Relaxed structures from a DFT study of a vacancy of B next to a vacancy of N in BN (F-43m)

They can include metastable forms, forms that only their symmetry keeps from distorting, and reference structures, such as a clean host or a free molecule. Many lattices were held, and may come from another functional. Learned potentials proposed many of the starting structures, and made any amorphous part.

A supercell with the defect (107 B and 107 N atoms, charge -1, net moment 1 μB), relaxed in HSE06:
214
Lattice="0 10.8294 0 -10.8294 0 0 0 0 10.8294" pbc="T T T"
B -3.592 0.003 0.002
B -0.002 3.605 0.001
B -5.415 5.416 -0.001
B -1.801 5.418 0
B -3.605 7.225 0.006
B -5.41 9.028 0.001
B -1.763 9.068 0.033
N -6.323 0.899 0.898
N -2.703 0.9 0.9
N -8.118 2.712 0.901
N -4.514 2.707 0.901
N -0.903 2.714 0.904
N -9.926 4.515 0.903
N -6.318 4.513 0.901
N -2.709 4.516 0.902
N -8.122 6.32 0.899
N -4.516 6.316 0.903
N -0.9 6.321 0.901
N -9.929 8.14 0.875
N -6.321 8.123 0.899
N -2.715 8.111 0.906
N -8.151 9.928 0.871
N -4.512 9.927 0.903
N -9.859 0.994 0.987
N -0.947 9.872 0.978
B -7.222 1.803 1.802
B -3.599 1.796 1.796
B -0.017 1.804 1.802
B -9.027 3.611 1.805
B -5.414 3.607 1.802
B -1.804 3.608 1.8
B -7.221 5.415 1.803
B -3.61 5.415 1.805
B -0.001 5.419 1.802
B -9.029 7.23 1.793
B -5.415 7.22 1.805
B -1.806 7.225 1.808
B -7.231 9.024 1.795
B -3.604 9.024 1.808
B -0.032 9.05 1.783
B -9.051 10.821 1.792
B -5.414 10.827 1.8
B -1.777 10.803 1.78
N -8.12 0.902 2.709
N -4.514 0.901 2.706
N -0.902 0.903 2.711
N -9.926 2.719 2.717
N -6.318 2.707 2.706
N -2.707 2.707 2.707
N -8.121 4.514 2.707
N -4.514 4.511 2.707
N -0.903 4.516 2.709
N -9.927 6.322 2.703
N -6.319 6.317 2.706
N -2.711 6.314 2.711
N -8.126 8.125 2.701
N -4.517 8.119 2.71
N -0.903 8.104 2.725
N -9.93 9.928 2.707
N -6.324 9.926 2.701
N -2.723 9.923 2.725
B -0.002 0.002 3.603
B -9.027 1.805 3.61
B -5.414 1.802 3.606
B -1.803 1.799 3.606
B -7.22 3.609 3.608
B -3.609 3.607 3.607
B -0.003 3.614 3.613
B -9.026 5.418 3.606
B -5.415 5.414 3.609
B -1.806 5.415 3.611
B -7.222 7.221 3.606
B -3.61 7.22 3.611
B -0.006 7.22 3.611
B -9.033 9.029 3.603
B -5.417 9.023 3.608
B -1.807 9.022 3.608
B -7.222 10.828 3.607
B -3.61 10.823 3.611
N -9.926 0.903 4.514
N -6.318 0.902 4.512
N -2.708 0.902 4.515
N -8.121 2.707 4.513
N -4.514 2.707 4.511
N -0.903 2.709 4.515
N -9.927 4.515 4.515
N -6.318 4.512 4.512
N -2.709 4.513 4.512
N -8.122 6.318 4.51
N -4.514 6.317 4.514
N -0.903 6.315 4.518
N -9.927 8.122 4.512
N -6.319 8.122 4.511
N -2.71 8.12 4.519
N -8.122 9.926 4.511
N -4.517 9.926 4.518
N -0.902 9.927 4.514
B -5.415 0 5.416
B -1.801 0 5.418
B -7.221 1.803 5.415
B -3.609 1.804 5.415
B -0.001 1.802 5.418
B -9.026 3.607 5.417
B -5.415 3.609 5.414
B -1.806 3.61 5.415
B -7.22 5.414 5.414
B -3.61 5.415 5.415
B -0.002 5.416 5.416
B -9.025 7.221 5.412
B -5.414 7.22 5.415
B -1.805 7.221 5.418
B -7.22 9.025 5.413
B -3.606 9.025 5.42
B 0.001 9.027 5.413
B -9.026 10.828 5.414
N -8.122 0.9 6.319
N -4.515 0.903 6.316
N -0.899 0.901 6.321
N -9.927 2.703 6.321
N -6.319 2.707 6.317
N -2.71 2.711 6.314
N -8.122 4.511 6.317
N -4.514 4.514 6.317
N -0.902 4.518 6.314
N -9.925 6.318 6.317
N -6.316 6.317 6.316
N -2.707 6.32 6.32
N -8.119 8.12 6.315
N -4.51 8.123 6.321
N -0.899 8.124 6.322
N -9.923 9.925 6.316
N -6.317 9.926 6.318
N -2.7 9.928 6.325
B -7.218 -0.001 7.218
B -3.603 0.007 7.226
B -9.028 1.794 7.23
B -5.415 1.805 7.22
B -1.805 1.808 7.225
B -7.222 3.607 7.221
B -3.61 3.611 7.22
B -0.006 3.611 7.219
B -9.025 5.413 7.22
B -5.413 5.416 7.22
B -1.805 5.418 7.221
B -10.828 7.219 7.219
B -7.217 7.219 7.218
B -3.604 7.225 7.225
B -9.02 9.02 7.214
B -5.409 9.027 7.224
B -1.791 9.031 7.236
B -10.825 10.828 7.231
N -9.928 0.876 8.14
N -6.32 0.9 8.123
N -2.712 0.906 8.113
N -8.125 2.702 8.124
N -4.517 2.71 8.119
N -0.901 2.725 8.104
N -9.926 4.514 8.12
N -6.318 4.512 8.121
N -2.709 4.519 8.12
N -8.118 6.315 8.119
N -4.51 6.321 8.123
N -0.899 6.322 8.124
N -9.914 8.12 8.12
N -6.314 8.121 8.121
N -2.698 8.129 8.129
N -8.121 9.917 8.12
N -4.508 9.929 8.125
N -0.867 9.932 8.148
B -5.41 0.001 9.028
B -7.23 1.796 9.023
B -3.603 1.808 9.024
B -9.032 3.606 9.028
B -5.416 3.608 9.023
B -1.807 3.608 9.022
B -10.828 5.414 9.026
B -7.219 5.414 9.024
B -3.606 5.42 9.025
B -9.02 7.214 9.02
B -5.409 7.224 9.027
B -1.791 7.235 9.031
B -10.794 9.014 9.016
B -7.215 9.021 9.021
B -3.592 9.039 9.039
B -9.02 10.795 9.01
B -1.76 0.031 9.071
B -0.028 1.786 9.05
N -8.149 0.874 9.928
N -4.512 0.904 9.926
N -0.943 0.982 9.875
N -9.928 2.712 9.926
N -6.324 2.702 9.926
N -2.722 2.726 9.924
N -8.121 4.513 9.925
N -4.517 4.518 9.926
N -0.902 4.515 9.926
N -9.923 6.316 9.924
N -6.316 6.319 9.925
N -2.701 6.325 9.928
N -8.121 8.12 9.917
N -4.509 8.126 9.929
N -0.868 8.146 9.932
N -6.319 9.926 9.925
N -2.694 9.936 9.937
B -9.048 1.798 10.819
B -5.414 1.801 10.827
B -1.777 1.783 10.806
B -7.221 3.609 10.827
B -3.61 3.611 10.824
B -9.026 5.415 10.827
B -10.825 7.231 10.827
B -7.218 7.218 10.828
B -9.021 9.009 10.794
B -7.231 10.826 10.825
